Relaxed point defects in Zr3Pt4 (R-3)

Each is one defect in a periodic cell, named by the atoms that it adds and removes. Nearby atoms may have rearranged, and its site needn't be the most stable one. Unless it was free, the lattice is the bulk crystal's, which may come from another functional.

One interstitial He atom (HePt8Zr6), relaxed in r2SCAN with the lattice free:
15
Lattice="0.0063 -0.1924 5.5735 6.217 -3.9789 9.422 6.3034 4.1704 -9.4039" pbc="T T T"
Pt 6.284 3.531 -6.471
Pt 6.168 3.708 -3.64
Zr 4.475 1.894 -2.495
Zr 10.176 0.807 -1.239
Pt 4.562 1.382 0.325
Zr 7.305 1.275 0.743
Zr 2.409 -0.306 1.208
Pt 9.933 1.032 1.59
Pt 5.133 -0.709 2.05
Pt 7.408 0.689 3.474
Pt 3.021 -0.621 3.931
Zr 5.628 -1.259 4.845
Pt 8.379 -1.298 5.3
Zr 7.383 -2.289 7.81
He 9.141 -1.424 8.117

One interstitial H atom (HPt40Zr30), relaxed in r2SCAN with the lattice free:
71
Lattice="-6.3237 3.642 -9.2588 6.2861 3.6479 -9.2308 -0.0616 0.0037 -27.7328" pbc="T T T"
Zr -1.696 5.409 -39.421
Pt -2.123 4.926 -36.736
Zr 0.761 4.987 -36.394
Zr -3.96 3.166 -35.727
Pt 3.177 4.219 -35.385
Pt -1.116 2.975 -34.883
Pt 6.206 3.648 -34.196
Zr -1.704 5.405 -33.86
Pt 0.961 4.337 -33.541
Pt -3.355 3.062 -33.048
Zr 3.771 4.139 -32.694
Zr -0.949 2.333 -32.082
Pt 1.975 2.371 -31.656
Pt -2.127 4.893 -31.191
Zr 0.743 5.006 -30.882
H 0.552 2.83 -30.598
Zr -3.948 3.167 -30.168
Pt 3.177 4.257 -29.83
Pt -1.054 2.934 -29.355
Zr 1.628 1.833 -28.922
Zr -1.67 5.379 -28.333
Pt 0.974 4.313 -27.971
Pt -3.232 3.034 -27.511
Zr 3.782 4.131 -27.146
Zr -0.842 2.35 -26.458
Pt 2.014 2.374 -26.103
Pt -2.088 4.911 -25.648
Zr 0.776 4.92 -25.298
Zr -3.924 3.175 -24.645
Pt 3.209 4.25 -24.27
Pt -0.013 7.266 -24.039
Pt -1.064 2.957 -23.789
Zr 1.588 1.903 -23.436
Zr -1.688 5.41 -22.787
Pt 0.976 4.342 -22.428
Pt -0.056 0.021 -22.203
Pt -3.267 3.065 -21.958
Zr 3.816 4.104 -21.591
Pt -0.066 7.232 -21.269
Zr -0.859 2.376 -20.933
Pt 1.999 2.366 -20.574
Pt -2.064 4.92 -20.09
Zr 0.803 4.929 -19.735
Pt -0.076 0.036 -19.419
Zr -3.903 3.172 -19.096
Pt 3.239 4.216 -18.737
Pt -1.053 2.94 -18.244
Zr 1.62 1.854 -17.897
Zr -1.661 5.379 -17.225
Pt 1.015 4.303 -16.894
Pt -0.095 0.045 -16.631
Pt -3.292 3.056 -16.403
Zr 3.835 4.11 -16.056
Zr -0.855 2.406 -15.394
Pt 2.022 2.357 -15.033
Pt -2.11 4.937 -14.544
Zr 0.767 4.931 -14.212
Pt -0.051 0.063 -13.867
Zr -3.876 3.161 -13.519
Pt 3.18 4.244 -13.193
Pt -1.04 2.957 -12.708
Zr 1.61 1.879 -12.349
Pt 0.988 4.321 -11.328
Pt -0.053 0.041 -11.067
Pt -3.23 3.038 -10.849
Zr 3.807 4.118 -10.518
Zr -0.817 2.397 -9.82
Pt 2.029 2.355 -9.487
Pt 6.216 3.639 -9.249
Pt -0.017 0.003 -8.316
Zr 1.608 1.894 -6.814

One interstitial N atom (NPt40Zr30), relaxed in r2SCAN with the lattice free:
71
Lattice="6.2837 3.6247 -9.2283 -0.0243 -7.3005 -9.2644 -0.0995 -0.0357 -27.7656" pbc="T T T"
Zr 5.373 -1.407 -39.44
Pt 5.126 -0.733 -36.773
Zr 3.793 -3.254 -36.422
Zr 4.538 1.719 -35.736
Pt 1.921 -4.99 -35.406
Pt 2.928 -0.587 -34.894
Zr 5.35 -1.387 -33.918
Pt 3.114 -3.105 -33.574
Pt 4.141 1.251 -33.044
Zr 1.519 -5.464 -32.713
Zr 2.412 -0.564 -32.061
Pt 0.923 -3.018 -31.731
Pt 5.192 -0.749 -31.23
Zr 3.813 -3.238 -30.881
Zr 4.552 1.7 -30.197
Pt 1.95 -4.946 -29.873
Pt 2.973 -0.619 -29.365
Zr 0.702 -2.461 -29.042
Zr 5.38 -1.357 -28.341
Pt 3.121 -3.075 -28.016
Pt -0.007 -0.097 -27.752
Pt 4.162 1.245 -27.52
Zr 1.518 -5.423 -27.208
Zr 2.408 -0.538 -26.517
Pt 0.899 -2.971 -26.199
Pt 5.193 -0.698 -25.666
Zr 3.837 -3.258 -25.357
Pt -0.046 -0.053 -24.975
Zr 4.591 1.76 -24.657
Pt 1.909 -5.001 -24.376
Pt 2.953 -0.597 -23.878
Zr 0.691 -2.43 -23.532
Zr 5.389 -1.317 -22.809
Pt 3.079 -3.205 -22.618
Pt -0.018 -0.111 -22.181
Pt 4.192 1.314 -21.973
Zr 1.598 -5.413 -21.624
N 4.04 -1.86 -21.262
Zr 2.451 -0.523 -20.923
Pt 0.906 -2.959 -20.627
Pt 5.309 -0.559 -20.009
Zr 3.855 -3.232 -19.709
Pt -0.034 -0.072 -19.4
Zr 4.626 1.83 -19.046
Pt 1.929 -4.962 -18.774
Pt 2.984 -0.588 -18.218
Zr 0.748 -2.413 -17.933
Zr 5.44 -1.347 -17.245
Pt 3.167 -3.086 -16.9
Pt 0.106 -0.069 -16.591
Pt 4.242 1.254 -16.399
Zr 1.576 -5.38 -16.058
Zr 2.491 -0.514 -15.361
Pt 0.958 -2.929 -15.055
Pt 5.255 -0.727 -14.556
Zr 3.846 -3.222 -14.205
Pt 0.063 -0.028 -13.843
Zr 4.68 1.731 -13.529
Pt 1.951 -4.944 -13.216
Pt 3.052 -0.614 -12.684
Zr 0.782 -2.393 -12.355
Pt 3.209 -3.106 -11.372
Pt 0.075 -0.006 -11.076
Pt 4.216 1.283 -10.861
Zr 1.597 -5.409 -10.511
Zr 2.483 -0.526 -9.838
Pt 1.061 -2.944 -9.465
Pt 0.076 -0.013 -8.296
Zr 0.8 -2.392 -6.809
Pt 0.083 -0.016 -5.495
Pt 0.254 -0.175 -2.756

One interstitial B atom (BPt40Zr30), relaxed in r2SCAN with the lattice free:
71
Lattice="-6.3586 3.6826 -9.2029 6.2944 3.6003 -9.1916 -0.0251 -0.078 -27.6223" pbc="T T T"
Zr -1.644 5.284 -39.243
Pt -2.152 4.835 -36.564
Zr 0.727 4.88 -36.232
Zr -3.967 3.09 -35.552
Pt 3.158 4.047 -35.301
Pt -1.084 2.9 -34.728
Zr -1.625 5.382 -33.721
Pt 1.015 4.18 -33.403
Pt -3.303 2.935 -32.897
Zr 3.836 3.957 -32.599
Zr -0.868 2.335 -31.882
Pt 2.05 2.224 -31.545
Pt -2.183 4.777 -31.137
Zr 0.923 4.736 -30.707
B -0.88 6.281 -30.615
Zr -3.986 3.057 -30.031
Pt 3.351 4.043 -29.681
Pt -1.129 2.853 -29.19
Zr 1.63 1.752 -28.874
Zr -1.569 5.404 -28.277
Pt 1.044 4.168 -27.866
Pt -0.085 0.035 -27.535
Pt -3.318 3.034 -27.348
Zr 3.878 3.955 -26.961
Zr -0.889 2.359 -26.362
Pt 1.981 2.218 -26.017
Pt -2.059 4.919 -25.551
Zr 0.772 4.931 -25.219
Pt -0.023 -0.013 -24.803
Zr -3.834 3.085 -24.504
Pt 3.146 4.121 -24.191
Pt -1.058 2.853 -23.7
Zr 1.647 1.787 -23.333
Zr -1.633 5.302 -22.656
Pt 0.953 4.24 -22.342
Pt -0.089 0.028 -22.026
Pt -3.248 2.948 -21.824
Zr 3.704 4.177 -21.501
Zr -0.819 2.36 -20.81
Pt 2.013 2.279 -20.521
Pt -2.125 4.856 -19.976
Zr 0.719 4.989 -19.671
Pt 0.008 0.014 -19.263
Zr -3.876 3.023 -18.982
Pt 3.139 4.202 -18.666
Pt -1.069 2.865 -18.145
Zr 1.692 1.874 -17.855
Zr -1.677 5.351 -17.13
Pt 0.942 4.269 -16.813
Pt 0.146 0.052 -16.491
Pt -3.278 3.02 -16.305
Zr 3.756 4.081 -15.995
Zr -0.877 2.329 -15.278
Pt 1.977 2.222 -15.028
Pt 6.104 3.633 -14.658
Pt -2.091 4.866 -14.463
Zr 0.791 4.943 -14.152
Pt 0.183 0.137 -13.716
Zr -4.014 3.186 -13.479
Pt 3.256 4.123 -13.171
Pt -1.075 2.92 -12.631
Zr 1.755 1.901 -12.306
Pt 1.018 4.269 -11.284
Pt 0.179 0.222 -10.904
Pt -3.318 3.082 -10.808
Zr 3.785 4.02 -10.425
Zr -0.923 2.408 -9.781
Pt 1.916 2.179 -9.454
Pt -0.09 0.049 -8.205
Zr 1.615 1.798 -6.76
Pt -0.107 0.083 -2.705

One interstitial S atom (Pt40SZr30), relaxed in r2SCAN with the lattice free:
71
Lattice="-6.3161 3.6731 -9.2814 6.297 3.652 -9.277 -0.0102 -0.0351 -27.8514" pbc="T T T"
Zr -1.419 5.383 -39.449
Zr 3.827 4.218 -38.51
Pt -2.091 4.929 -36.854
Zr 0.766 4.938 -36.595
Zr -3.922 3.163 -35.873
Pt 3.266 4.228 -35.598
Pt -1.12 2.95 -35.048
Zr -1.55 5.412 -33.983
Pt 1.048 4.231 -33.73
Pt -3.349 3.11 -33.207
Zr 3.824 3.831 -32.959
Pt 0.128 7.146 -32.486
Pt 1.567 1.778 -32.191
Zr -1.044 2.319 -32.182
Pt -2.053 4.905 -31.321
Zr 0.905 4.757 -31.038
S 2.821 3.07 -30.715
Zr -4.008 3.218 -30.316
Pt 0.109 6.963 -29.728
Pt -1.045 2.965 -29.507
Pt 3.577 4.831 -29.412
Zr 1.535 1.693 -29
Zr -1.707 5.364 -28.483
Pt 0.966 4.384 -28.101
Pt -3.342 3.078 -27.623
Zr 3.942 4.061 -26.975
Pt -0.087 7.104 -26.934
Zr -0.858 2.395 -26.663
Pt 1.976 2.374 -26.272
Pt -6.089 3.711 -25.984
Pt -2.045 4.863 -25.745
Zr 0.8 4.88 -25.357
Pt -0.025 0.136 -25.117
Zr -3.775 3.039 -24.689
Pt 3.24 4.177 -24.298
Pt -0.023 7.259 -24.149
Pt -1.053 2.827 -23.878
Zr 1.715 1.921 -23.547
Zr -1.705 5.414 -22.946
Pt 0.984 4.356 -22.531
Pt -0.064 0.24 -22.344
Pt -3.295 3.221 -21.977
Zr 4.044 4.102 -21.65
Pt -0.09 7.258 -21.382
Zr -0.708 2.612 -21.093
Pt 2.106 2.442 -20.69
Pt -1.888 5.126 -20.13
Zr 0.939 5.071 -19.832
Pt 0.014 0.186 -19.506
Zr -3.849 3.389 -19.052
Pt 3.281 4.257 -18.786
Pt -1.056 2.92 -18.35
Zr 1.652 1.964 -18.006
Zr -1.678 5.352 -17.213
Pt 0.983 4.357 -16.977
Pt -3.254 2.96 -16.42
Zr 3.83 4.108 -16.124
Zr -0.788 2.332 -15.396
Pt 1.998 2.301 -15.166
Pt -2.109 4.819 -14.593
Zr 0.703 5.073 -14.308
Zr -3.8 2.981 -13.535
Pt 3.118 4.22 -13.351
Pt -1.001 2.985 -12.737
Zr 1.536 1.883 -12.425
Pt 1.072 4.341 -11.418
Pt -3.117 3.074 -10.869
Zr -0.723 2.258 -9.829
Pt 2.11 2.463 -9.604
Pt 6.097 3.566 -9.25
Zr 1.5 1.823 -7.054

One interstitial C atom (CPt40Zr30), relaxed in r2SCAN with the lattice free:
71
Lattice="6.3248 3.6562 -9.2021 -0.0258 -7.2791 -9.2071 -0.0719 0.0299 -27.6436" pbc="T T T"
Zr 5.355 -1.247 -39.275
Zr 1.604 -5.364 -38.101
Pt 5.192 -0.618 -36.595
Zr 3.881 -3.139 -36.288
Pt 2.009 -4.843 -35.271
Pt 2.932 -0.524 -34.759
Zr 5.397 -1.254 -33.748
Pt 3.161 -2.968 -33.432
Pt 4.183 1.31 -32.912
Zr 1.594 -5.334 -32.61
Zr 2.409 -0.44 -31.879
Pt 0.894 -2.859 -31.639
Pt -0.008 -7.147 -31.277
Pt 5.218 -0.631 -31.077
Zr 3.854 -3.169 -30.777
Zr 4.657 1.846 -30.084
Pt 1.929 -4.89 -29.778
Pt 3.02 -0.53 -29.231
Zr 0.767 -2.474 -28.936
Zr 5.42 -1.278 -28.23
Pt 3.175 -3.025 -27.898
Pt 0.055 -0.351 -27.511
Pt 4.254 1.341 -27.413
Zr 1.549 -5.297 -27.046
Zr 2.484 -0.403 -26.379
Pt 0.905 -2.782 -26.074
Pt 5.255 -0.605 -25.559
Zr 3.882 -3.139 -25.224
Pt -0.011 0.046 -24.81
Zr 4.656 1.846 -24.538
Pt 1.951 -4.826 -24.283
Pt 3.052 -0.574 -23.72
Zr 0.727 -2.303 -23.385
Zr 5.468 -1.331 -22.733
Pt 3.148 -3.03 -22.391
Pt 4.187 1.336 -21.896
Zr 1.563 -5.347 -21.566
Zr 2.437 -0.471 -20.881
Pt 0.946 -2.925 -20.533
Pt 5.206 -0.528 -20.142
Zr 3.761 -3.18 -19.696
C 5.87 -2.406 -19.435
Pt 0.067 0.051 -19.317
Zr 4.634 1.856 -19.021
Pt 1.912 -4.945 -18.671
Pt 3.005 -0.497 -18.176
Zr 0.745 -2.35 -17.862
Zr 5.459 -1.378 -17.297
Pt 3.132 -3.034 -16.842
Pt 0.117 0.004 -16.538
Pt 4.272 1.296 -16.339
Zr 1.509 -5.386 -15.962
Zr 2.503 -0.468 -15.329
Pt 0.963 -2.893 -14.993
Pt 5.284 -0.73 -14.533
Zr 3.869 -3.196 -14.188
Pt 0.057 -0.006 -13.791
Zr 4.612 1.735 -13.498
Pt 1.999 -4.87 -13.16
Pt 3.016 -0.551 -12.658
Zr 0.764 -2.372 -12.311
Pt 3.221 -3.018 -11.324
Pt 0.084 0.014 -11.013
Pt 4.216 1.312 -10.807
Zr 2.474 -0.494 -9.795
Pt 1.007 -2.925 -9.494
Pt 0.041 -0.067 -8.243
Zr 4.553 1.774 -7.939
Zr 0.788 -2.449 -6.823
Pt 0.041 -0.162 -5.459
Pt 0.03 -0.183 -2.658
